Relaxed structures: R32 Ni3S2(01-12) on Cmcm KCuO2(110)

3 cells of Ni3S2(01-12) on 2 of KCuO2(110), with [2-1-10] along [001]; the film is strained by +2.5% and −4.5% in the plane and +1.4% along its normal. The learned potential PET-MAD placed the film on the substrate, for up to three pairs of terminations. DFT then relaxed up to 6 Å on each side of the interface, with the rest of the substrate held and the rest of the film rigid, and the same atoms of each slab alone.

The interface (24 Cu, 24 K, 45 Ni, 48 O and 30 S atoms), relaxed in r2SCAN+rVV10:
171
Lattice="5.4063 0 0 0 12.3629 0 0 0 50.4" pbc="T T F"
K 4.056 0.856 6.622
K 4.056 7.038 6.622
O 0.019 5.05 7.511
O 2.691 5.05 7.516
O 0.019 11.231 7.511
O 2.691 11.232 7.516
Cu 1.355 3.853 7.757
Cu 4.058 3.885 7.761
Cu 1.355 10.035 7.757
Cu 4.058 10.067 7.761
O 2.718 2.685 8.05
O 5.395 2.684 8.044
O 2.718 8.867 8.05
O 5.395 8.866 8.044
K 1.352 0.643 9.068
K 1.352 6.824 9.068
K 4.056 2.689 10.634
K 4.056 8.871 10.634
O 0.025 0.595 11.49
O 2.678 0.595 11.49
O 0.025 6.776 11.49
O 2.678 6.776 11.49
Cu 1.352 5.602 11.927
Cu 4.055 5.657 11.906
Cu 1.352 11.783 11.927
Cu 4.055 11.839 11.906
O 2.729 4.483 12.342
O 5.381 4.483 12.342
O 2.729 10.664 12.342
O 5.381 10.664 12.342
K 1.352 2.365 13.127
K 1.352 8.547 13.127
K 4.055 4.209 14.737
K 4.055 10.39 14.737
O 0.025 2.091 15.523
O 2.678 2.091 15.523
O 0.025 8.273 15.523
O 2.678 8.273 15.523
Cu 4.055 0.972 15.938
Cu 4.055 7.154 15.938
Cu 1.352 0.916 15.959
Cu 1.352 7.098 15.959
O 2.729 5.979 16.374
O 5.381 5.979 16.374
O 2.729 12.16 16.374
O 5.381 12.16 16.374
K 1.352 3.862 17.16
K 1.352 10.043 17.16
K 4.055 5.705 18.77
K 4.055 11.886 18.77
O 0.025 3.588 19.555
O 2.678 3.588 19.555
O 0.025 9.769 19.555
O 2.678 9.769 19.555
Cu 1.352 2.413 19.991
Cu 4.055 2.468 19.971
Cu 1.352 8.594 19.991
Cu 4.055 8.65 19.971
O 2.729 1.294 20.406
O 5.381 1.294 20.406
O 2.729 7.475 20.406
O 5.381 7.475 20.406
K 1.352 5.358 21.192
K 1.352 11.539 21.192
K 4.055 1.02 22.802
K 4.055 7.201 22.802
O 0.025 5.084 23.588
O 2.678 5.084 23.588
O 0.025 11.265 23.588
O 2.678 11.265 23.588
Cu 1.352 3.909 24.023
Cu 4.055 3.965 24.003
Cu 1.352 10.091 24.023
Cu 4.055 10.146 24.003
O 2.729 2.791 24.441
O 2.731 8.99 24.444
O 5.385 2.797 24.47
O 5.375 8.996 24.455
K 1.317 6.903 25.033
K 1.411 0.635 25.262
K 4.094 2.454 26.862
K 4.036 8.892 26.859
O 2.676 6.686 27.234
O 5.403 6.75 27.422
O 2.433 0.318 27.761
Cu 1.335 5.538 27.756
Cu 4.027 5.614 27.782
O 2.722 4.383 27.965
O 5.349 4.522 28.494
O 5.111 0.606 28.613
Cu 1.095 11.654 28.592
Cu 3.757 11.673 28.563
K 1.572 2.489 28.913
O 2.454 10.438 29.029
O 5.111 10.408 28.979
K 1.461 8.098 29.058
Ni 5.149 4.879 30.304
Ni 5.011 0.784 30.457
Ni 4.814 9.455 30.484
Ni 2.651 10.265 30.911
Ni 3.032 6.053 31.228
Ni 3.026 1.937 31.455
S 3.554 3.984 31.529
S 3.493 8.125 31.55
S 3.461 12.193 31.737
S 0.906 5.977 31.757
S 0.863 1.844 31.855
S 0.783 10.152 31.915
Ni 0.112 8.038 32.424
Ni 0.128 3.894 32.497
Ni 0.067 12.128 32.605
Ni 2.258 9.068 33.146
Ni 2.257 4.897 33.23
Ni 2.191 0.748 33.336
Ni 0.136 5.982 33.892
Ni 0.105 1.857 33.959
Ni 0.148 10.073 33.995
S 0.793 3.887 34.612
S 0.806 7.998 34.584
S 3.48 1.828 34.745
S 3.507 5.939 34.717
S 3.493 10.045 34.718
S 0.787 12.099 34.697
Ni 2.834 3.863 35.41
Ni 2.844 7.981 35.382
Ni 2.845 12.086 35.433
Ni 4.946 0.788 36.125
Ni 4.946 4.909 36.125
Ni 4.946 9.03 36.125
Ni 2.838 1.832 36.857
Ni 2.838 5.953 36.857
Ni 2.838 10.074 36.857
S 3.505 3.867 37.521
S 3.505 7.988 37.521
S 3.505 12.109 37.521
S 0.799 1.796 37.624
S 0.799 5.917 37.624
S 0.799 10.039 37.624
Ni 0.142 3.836 38.287
Ni 0.142 7.957 38.287
Ni 0.142 12.078 38.287
Ni 2.252 0.749 39.034
Ni 2.252 4.87 39.034
Ni 2.252 8.991 39.034
Ni 0.129 1.806 39.738
Ni 0.129 5.927 39.738
Ni 0.129 10.047 39.738
S 0.793 3.849 40.398
S 0.793 7.97 40.398
S 0.793 12.091 40.398
S 3.492 1.757 40.546
S 3.492 5.878 40.546
S 3.492 9.999 40.546
Ni 2.826 3.778 41.23
Ni 2.826 7.899 41.23
Ni 2.826 12.02 41.23
Ni 4.94 0.767 41.898
Ni 4.94 4.888 41.898
Ni 4.94 9.009 41.898
Ni 2.805 1.702 42.732
Ni 2.805 5.823 42.732
Ni 2.805 9.944 42.732
S 3.572 3.776 43.287
S 3.572 7.897 43.287
S 3.572 12.018 43.287
S 0.816 1.51 43.595
S 0.816 5.631 43.595
S 0.816 9.752 43.595
Ni 0.24 3.531 43.773
Ni 0.24 7.652 43.773
Ni 0.24 11.773 43.773

The strained slab of R32 Ni3S2(01-12) alone (45 Ni and 30 S atoms), relaxed in r2SCAN+rVV10:
75
Lattice="5.4063 0 0 0 12.3629 0 0 0 26.88" pbc="T T F"
Ni 4.942 1.011 6.83
Ni 4.942 5.132 6.83
Ni 4.942 9.253 6.83
Ni 2.88 1.949 7.527
Ni 2.88 6.07 7.527
Ni 2.88 10.191 7.527
S 3.472 3.967 7.791
S 3.472 8.088 7.791
S 3.472 12.209 7.791
S 0.857 1.906 8.127
S 0.857 6.027 8.127
S 0.857 10.148 8.127
Ni 0.085 3.858 8.824
Ni 0.085 7.979 8.824
Ni 0.085 12.101 8.824
Ni 2.237 0.73 9.535
Ni 2.237 4.851 9.535
Ni 2.237 8.972 9.535
Ni 0.134 1.803 10.237
Ni 0.134 5.924 10.237
Ni 0.134 10.045 10.237
S 0.81 3.828 10.915
S 0.81 7.949 10.915
S 0.81 12.07 10.915
S 3.501 1.771 10.996
S 3.501 5.892 10.996
S 3.501 10.013 10.996
Ni 2.857 3.807 11.687
Ni 2.857 7.928 11.687
Ni 2.857 12.049 11.687
Ni 4.965 0.74 12.399
Ni 4.965 4.861 12.399
Ni 4.965 8.982 12.399
Ni 2.857 1.784 13.131
Ni 2.857 5.905 13.131
Ni 2.857 10.026 13.131
S 3.524 3.819 13.795
S 3.524 7.94 13.795
S 3.524 12.061 13.795
S 0.818 1.749 13.898
S 0.818 5.87 13.898
S 0.818 9.991 13.898
Ni 0.161 3.788 14.561
Ni 0.161 7.909 14.561
Ni 0.161 12.03 14.561
Ni 2.271 0.701 15.308
Ni 2.271 4.822 15.308
Ni 2.271 8.943 15.308
Ni 0.148 1.758 16.012
Ni 0.148 5.879 16.012
Ni 0.148 10 16.012
S 0.812 3.801 16.672
S 0.812 7.922 16.672
S 0.812 12.043 16.672
S 3.511 1.709 16.82
S 3.511 5.83 16.82
S 3.511 9.951 16.82
Ni 2.845 3.73 17.504
Ni 2.845 7.851 17.504
Ni 2.845 11.972 17.504
Ni 4.959 0.72 18.172
Ni 4.959 4.841 18.172
Ni 4.959 8.962 18.172
Ni 2.824 1.654 19.006
Ni 2.824 5.775 19.006
Ni 2.824 9.896 19.006
S 3.591 3.728 19.561
S 3.591 7.849 19.561
S 3.591 11.97 19.561
S 0.834 1.463 19.87
S 0.834 5.584 19.87
S 0.834 9.705 19.87
Ni 0.259 3.483 20.047
Ni 0.259 7.604 20.047
Ni 0.259 11.725 20.047

The interface (24 Cu, 24 K, 45 Ni, 48 O and 30 S atoms), relaxed in r2SCAN+rVV10:
171
Lattice="5.4063 0 0 0 12.3629 0 0 0 51.2" pbc="T T F"
K 4.056 0.856 6.815
K 4.056 7.038 6.815
O 0.019 5.05 7.704
O 2.691 5.05 7.709
O 0.019 11.231 7.704
O 2.691 11.232 7.709
Cu 1.355 3.853 7.95
Cu 1.355 10.035 7.95
Cu 4.058 3.885 7.954
Cu 4.058 10.067 7.954
O 2.718 2.685 8.243
O 5.395 2.684 8.237
O 2.718 8.867 8.243
O 5.395 8.866 8.237
K 1.352 0.643 9.261
K 1.352 6.824 9.261
K 4.056 2.689 10.828
K 4.056 8.871 10.828
O 0.025 0.595 11.684
O 2.678 0.595 11.684
O 0.025 6.776 11.684
O 2.678 6.776 11.684
Cu 1.352 5.602 12.12
Cu 4.055 5.657 12.099
Cu 1.352 11.783 12.12
Cu 4.055 11.839 12.099
O 2.729 4.483 12.535
O 5.381 4.483 12.535
O 2.729 10.664 12.535
O 5.381 10.664 12.535
K 1.352 2.365 13.32
K 1.352 8.547 13.32
K 4.055 4.209 14.93
K 4.055 10.39 14.93
O 0.025 2.091 15.716
O 2.678 2.091 15.716
O 0.025 8.273 15.716
O 2.678 8.273 15.716
Cu 4.055 0.972 16.131
Cu 4.055 7.154 16.131
Cu 1.352 0.916 16.152
Cu 1.352 7.098 16.152
O 2.729 5.979 16.567
O 5.381 5.979 16.567
O 2.729 12.16 16.567
O 5.381 12.16 16.567
K 1.352 3.862 17.353
K 1.352 10.043 17.353
K 4.055 5.705 18.963
K 4.055 11.886 18.963
O 0.025 3.588 19.748
O 2.678 3.588 19.748
O 0.025 9.769 19.748
O 2.678 9.769 19.748
Cu 1.352 2.413 20.184
Cu 4.055 2.468 20.163
Cu 1.352 8.594 20.184
Cu 4.055 8.65 20.163
O 2.729 1.294 20.6
O 5.381 1.294 20.6
O 2.729 7.475 20.6
O 5.381 7.475 20.6
K 1.352 5.358 21.385
K 1.352 11.539 21.385
K 4.055 1.02 22.995
K 4.055 7.201 22.995
O 0.025 5.084 23.781
O 2.678 5.084 23.781
O 0.025 11.265 23.781
O 2.678 11.265 23.781
Cu 1.352 3.909 24.216
Cu 4.055 3.965 24.196
Cu 1.352 10.091 24.216
Cu 4.055 10.146 24.196
O 2.729 8.978 24.6
O 5.378 8.988 24.623
O 2.73 2.804 24.665
O 5.383 2.809 24.695
K 1.319 6.897 25.292
K 1.437 0.64 25.462
K 4.036 9.022 26.997
K 4.028 2.727 27.173
O 2.689 6.849 27.509
O 0.016 6.942 27.696
O 2.354 0.75 28.068
Cu 1.351 5.812 28.212
Cu 4.043 5.871 28.192
O 2.35 10.727 28.212
O 2.739 4.667 28.506
Cu 0.995 11.912 28.632
Cu 3.657 11.927 28.589
O 5.01 0.813 29.047
O 4.985 10.625 29.003
O 5.353 4.909 29.065
K 1.435 8.622 29.074
K 1.42 2.754 29.176
Ni 4.524 10.061 30.692
Ni 4.651 1.214 30.87
Ni 4.795 5.332 30.859
S 5.27 7.457 31.409
S 5.232 3.293 31.571
S 2.677 5.413 31.645
S 2.61 1.306 31.698
S 2.653 9.559 31.705
S 5.28 11.707 31.774
Ni 1.906 7.449 32.238
Ni 1.884 3.343 32.322
Ni 1.925 11.582 32.306
Ni 4.083 6.456 32.98
Ni 4.029 2.29 33.06
Ni 4.048 10.572 33.096
Ni 1.96 5.39 33.741
Ni 1.933 1.251 33.793
Ni 1.938 9.488 33.779
S 2.599 7.446 34.409
S 2.586 3.351 34.453
S 5.309 5.407 34.534
S 2.572 11.583 34.484
S 5.297 1.279 34.575
S 5.306 9.491 34.563
Ni 4.636 3.367 35.211
Ni 4.636 7.465 35.209
Ni 4.625 11.593 35.236
Ni 1.329 2.32 35.946
Ni 1.337 6.427 35.928
Ni 1.321 10.544 35.946
Ni 4.628 1.257 36.673
Ni 4.628 5.378 36.673
Ni 4.628 9.499 36.673
S 5.295 3.343 37.337
S 5.295 7.463 37.337
S 5.295 11.585 37.337
S 2.589 1.292 37.44
S 2.589 5.413 37.44
S 2.589 9.534 37.44
Ni 1.932 3.373 38.103
Ni 1.932 7.494 38.103
Ni 1.932 11.615 38.103
Ni 4.033 2.341 38.838
Ni 4.033 6.462 38.838
Ni 4.033 10.583 38.838
Ni 1.926 1.285 39.559
Ni 1.926 5.406 39.559
Ni 1.926 9.527 39.559
S 2.578 3.363 40.229
S 2.578 7.484 40.229
S 2.578 11.605 40.229
S 5.29 1.336 40.338
S 5.29 5.457 40.338
S 5.29 9.578 40.338
Ni 4.621 3.424 41.005
Ni 4.621 7.545 41.005
Ni 4.621 11.666 41.005
Ni 1.334 2.332 41.727
Ni 1.334 6.453 41.727
Ni 1.334 10.574 41.727
Ni 4.577 1.367 42.445
Ni 4.577 5.488 42.445
Ni 4.577 9.609 42.445
S 5.342 3.505 43.078
S 5.342 7.626 43.078
S 5.342 11.747 43.078
S 2.559 1.478 43.475
S 2.559 5.599 43.475
S 2.559 9.72 43.475
Ni 1.933 3.58 43.722
Ni 1.933 7.701 43.722
Ni 1.933 11.822 43.722
Ni 4.007 2.692 44.404
Ni 4.007 6.813 44.404
Ni 4.007 10.934 44.404

The strained slab of R32 Ni3S2(01-12) alone (45 Ni and 30 S atoms), relaxed in r2SCAN+rVV10:
75
Lattice="5.4063 0 0 0 12.3629 0 0 0 26.88" pbc="T T F"
S 0.102 2.688 6.939
S 0.102 6.809 6.939
S 0.102 10.931 6.939
S 2.853 1.15 7.319
S 2.854 5.271 7.319
S 2.854 9.392 7.319
Ni 4.945 0.555 7.473
Ni 4.946 4.676 7.475
Ni 4.945 8.797 7.475
Ni 1.955 3.305 7.864
Ni 1.955 7.426 7.864
Ni 1.955 11.548 7.864
Ni 4.101 2.436 8.712
Ni 4.101 6.557 8.712
Ni 4.101 10.678 8.712
Ni 1.924 1.29 9.329
Ni 1.923 5.411 9.328
Ni 1.923 9.532 9.328
S 2.591 3.393 10.063
S 2.591 7.514 10.063
S 2.591 11.635 10.063
S 5.301 1.348 10.2
S 5.301 5.469 10.2
S 5.301 9.59 10.2
Ni 4.632 3.443 10.873
Ni 4.632 7.564 10.873
Ni 4.632 11.685 10.873
Ni 1.349 2.361 11.556
Ni 1.349 6.482 11.556
Ni 1.349 10.603 11.556
Ni 4.649 1.321 12.312
Ni 4.649 5.442 12.312
Ni 4.649 9.563 12.312
S 5.316 3.407 12.976
S 5.316 7.528 12.976
S 5.316 11.649 12.976
S 2.611 1.357 13.079
S 2.611 5.477 13.079
S 2.611 9.598 13.079
Ni 1.953 3.438 13.742
Ni 1.953 7.559 13.742
Ni 1.953 11.68 13.742
Ni 4.054 2.405 14.477
Ni 4.054 6.526 14.477
Ni 4.054 10.647 14.477
Ni 1.948 1.35 15.198
Ni 1.948 5.471 15.198
Ni 1.948 9.592 15.198
S 2.599 3.428 15.868
S 2.599 7.549 15.868
S 2.599 11.67 15.868
S 5.311 1.4 15.977
S 5.311 5.521 15.977
S 5.311 9.642 15.977
Ni 4.642 3.488 16.644
Ni 4.642 7.609 16.644
Ni 4.642 11.73 16.644
Ni 1.356 2.397 17.366
Ni 1.356 6.518 17.366
Ni 1.356 10.639 17.366
Ni 4.598 1.432 18.084
Ni 4.598 5.553 18.084
Ni 4.598 9.674 18.084
S 5.363 3.57 18.717
S 5.363 7.691 18.717
S 5.363 11.812 18.717
S 2.581 1.543 19.113
S 2.581 5.664 19.113
S 2.581 9.785 19.113
Ni 1.954 3.644 19.361
Ni 1.954 7.765 19.361
Ni 1.954 11.886 19.361
Ni 4.029 2.757 20.043
Ni 4.029 6.878 20.043
Ni 4.029 10.999 20.043

The interface (24 Cu, 24 K, 45 Ni, 48 O and 30 S atoms), relaxed in r2SCAN+rVV10:
171
Lattice="5.4063 0 0 0 12.3629 0 0 0 51.84" pbc="T T F"
K 4.056 0.856 6.643
K 4.056 7.038 6.643
O 0.019 5.05 7.533
O 2.691 5.05 7.537
O 0.019 11.231 7.533
O 2.691 11.232 7.537
Cu 1.355 3.853 7.778
Cu 4.058 3.885 7.782
Cu 1.355 10.035 7.778
Cu 4.058 10.067 7.782
O 2.718 2.685 8.071
O 5.395 2.684 8.066
O 2.718 8.867 8.071
O 5.395 8.866 8.066
K 1.352 0.643 9.09
K 1.352 6.824 9.09
K 4.056 2.689 10.656
K 4.056 8.871 10.656
O 0.025 0.595 11.512
O 2.678 0.595 11.512
O 0.025 6.776 11.512
O 2.678 6.776 11.512
Cu 1.352 5.602 11.948
Cu 4.055 5.657 11.927
Cu 1.352 11.783 11.948
Cu 4.055 11.839 11.927
O 2.729 4.483 12.363
O 5.381 4.483 12.363
O 2.729 10.664 12.363
O 5.381 10.664 12.363
K 1.352 2.365 13.149
K 1.352 8.547 13.149
K 4.055 4.209 14.759
K 4.055 10.39 14.759
O 0.025 2.091 15.544
O 2.678 2.091 15.544
O 0.025 8.273 15.544
O 2.678 8.273 15.544
Cu 1.352 0.916 15.98
Cu 4.055 0.972 15.96
Cu 1.352 7.098 15.98
Cu 4.055 7.154 15.96
O 2.729 5.979 16.396
O 5.381 5.979 16.396
O 2.729 12.16 16.396
O 5.381 12.16 16.396
K 1.352 3.862 17.181
K 1.352 10.043 17.181
K 4.055 5.705 18.791
K 4.055 11.886 18.791
O 0.025 3.588 19.577
O 2.678 3.588 19.577
O 0.025 9.769 19.577
O 2.678 9.769 19.577
Cu 1.352 2.413 20.013
Cu 4.055 2.468 19.992
Cu 1.352 8.594 20.013
Cu 4.055 8.65 19.992
O 2.729 1.294 20.428
O 5.381 1.294 20.428
O 2.729 7.475 20.428
O 5.381 7.475 20.428
K 1.352 5.358 21.214
K 1.352 11.539 21.214
K 4.055 1.02 22.823
K 4.055 7.201 22.823
O 0.025 5.084 23.609
O 2.678 5.084 23.609
O 0.025 11.265 23.609
O 2.678 11.265 23.609
Cu 1.352 3.909 24.045
Cu 4.055 3.965 24.024
Cu 1.352 10.091 24.045
Cu 4.055 10.146 24.024
O 2.726 8.967 24.426
O 5.383 8.968 24.431
O 2.731 2.813 24.493
O 5.378 2.811 24.486
K 1.348 0.705 25.204
K 1.367 6.854 25.309
K 4.026 8.71 26.792
K 4.06 2.745 26.969
O 2.641 0.642 27.718
O 5.378 0.636 27.694
O 0.042 6.589 27.658
O 2.698 6.697 27.832
Cu 1.305 11.778 27.89
Cu 4.006 11.805 27.869
O 2.658 10.59 28.01
O 5.353 10.595 27.996
Cu 1.371 5.611 28.429
Cu 4.08 5.644 28.398
O 0.011 4.499 28.858
O 2.748 4.663 29.25
K 1.233 8.721 29.176
K 1.304 2.299 29.306
S 4.028 2.597 30.872
S 4.043 7 30.851
S 4.031 10.989 30.878
Ni 3.357 4.745 31.096
Ni 3.43 0.62 31.486
Ni 3.5 8.997 31.495
Ni 5.246 3.617 32.306
Ni 5.314 7.731 32.412
Ni 5.342 11.84 32.36
Ni 3.044 6.806 32.799
Ni 3.043 2.647 32.852
Ni 3.135 10.92 32.938
S 3.732 4.766 33.4
S 3.776 0.633 33.63
S 3.785 8.876 33.639
S 1.079 2.646 33.71
S 1.136 10.862 33.748
S 1.12 6.726 33.754
Ni 0.421 0.645 34.412
Ni 0.37 4.752 34.369
Ni 0.425 8.879 34.437
Ni 2.547 3.721 35.043
Ni 2.541 7.81 35.089
Ni 2.539 11.951 35.108
Ni 0.433 2.668 35.828
Ni 0.433 6.773 35.84
Ni 0.437 10.908 35.843
S 1.093 0.629 36.523
S 1.097 4.729 36.488
S 1.096 8.862 36.532
S 3.795 2.677 36.598
S 3.795 6.798 36.598
S 3.795 10.919 36.598
Ni 3.138 0.637 37.261
Ni 3.138 4.758 37.261
Ni 3.138 8.879 37.261
Ni 5.239 3.726 37.996
Ni 5.239 7.847 37.996
Ni 5.239 11.968 37.996
Ni 3.131 2.682 38.728
Ni 3.131 6.803 38.728
Ni 3.131 10.924 38.728
S 3.798 0.646 39.392
S 3.798 4.767 39.392
S 3.798 8.888 39.392
S 1.092 2.717 39.495
S 1.092 6.838 39.495
S 1.092 10.959 39.495
Ni 0.437 0.677 40.153
Ni 0.437 4.798 40.153
Ni 0.437 8.919 40.153
Ni 2.546 3.737 40.914
Ni 2.546 7.858 40.914
Ni 2.546 11.979 40.914
Ni 0.401 2.716 41.611
Ni 0.401 6.837 41.611
Ni 0.401 10.958 41.611
S 1.095 0.698 42.251
S 1.095 4.819 42.251
S 1.095 8.94 42.251
S 3.775 2.692 42.429
S 3.775 6.813 42.429
S 3.775 10.934 42.429
Ni 3.042 0.631 43.13
Ni 3.042 4.752 43.13
Ni 3.042 8.873 43.13
Ni 5.269 3.903 43.66
Ni 5.269 8.023 43.66
Ni 5.269 12.145 43.66
Ni 3.456 2.598 44.562
Ni 3.456 6.719 44.562
Ni 3.456 10.84 44.562
S 3.909 0.541 45.188
S 3.909 4.662 45.188
S 3.909 8.783 45.188

The strained slab of R32 Ni3S2(01-12) alone (45 Ni and 30 S atoms), relaxed in r2SCAN+rVV10:
75
Lattice="5.4063 0 0 0 12.3629 0 0 0 28" pbc="T T F"
S 3.973 2.792 6.843
S 3.973 6.913 6.843
S 3.973 11.034 6.843
Ni 3.451 0.734 7.44
Ni 3.451 4.855 7.44
Ni 3.451 8.976 7.44
Ni 5.302 3.62 8.34
Ni 5.302 7.741 8.34
Ni 5.302 11.862 8.34
Ni 3.096 2.711 8.883
Ni 3.096 6.832 8.883
Ni 3.096 10.953 8.883
S 3.781 0.663 9.591
S 3.78 4.784 9.591
S 3.78 8.905 9.591
S 1.119 2.647 9.727
S 1.119 6.767 9.727
S 1.119 10.889 9.727
Ni 0.423 0.649 10.398
Ni 0.423 4.77 10.398
Ni 0.423 8.891 10.398
Ni 2.551 3.726 11.086
Ni 2.551 7.847 11.086
Ni 2.551 11.968 11.086
Ni 0.447 2.676 11.832
Ni 0.447 6.797 11.832
Ni 0.447 10.918 11.832
S 1.106 0.635 12.515
S 1.106 4.756 12.515
S 1.106 8.877 12.515
S 3.807 2.693 12.6
S 3.807 6.814 12.6
S 3.807 10.935 12.6
Ni 3.15 0.654 13.262
Ni 3.15 4.775 13.262
Ni 3.15 8.896 13.262
Ni 5.251 3.742 13.997
Ni 5.251 7.863 13.997
Ni 5.251 11.984 13.997
Ni 3.143 2.698 14.729
Ni 3.143 6.819 14.729
Ni 3.143 10.94 14.729
S 3.81 0.663 15.393
S 3.81 4.784 15.393
S 3.81 8.905 15.393
S 1.104 2.733 15.496
S 1.104 6.854 15.496
S 1.104 10.975 15.496
Ni 0.449 0.693 16.154
Ni 0.449 4.814 16.154
Ni 0.449 8.935 16.154
Ni 2.558 3.753 16.916
Ni 2.558 7.874 16.916
Ni 2.558 11.995 16.916
Ni 0.413 2.732 17.613
Ni 0.413 6.853 17.613
Ni 0.413 10.975 17.613
S 1.107 0.714 18.252
S 1.107 4.835 18.252
S 1.107 8.956 18.252
S 3.787 2.709 18.431
S 3.787 6.83 18.431
S 3.787 10.951 18.431
Ni 3.054 0.647 19.131
Ni 3.054 4.768 19.131
Ni 3.054 8.889 19.131
Ni 5.281 3.919 19.662
Ni 5.281 8.04 19.662
Ni 5.281 12.161 19.662
Ni 3.468 2.614 20.563
Ni 3.468 6.735 20.563
Ni 3.468 10.856 20.563
S 3.922 0.558 21.189
S 3.922 4.679 21.189
S 3.922 8.8 21.189
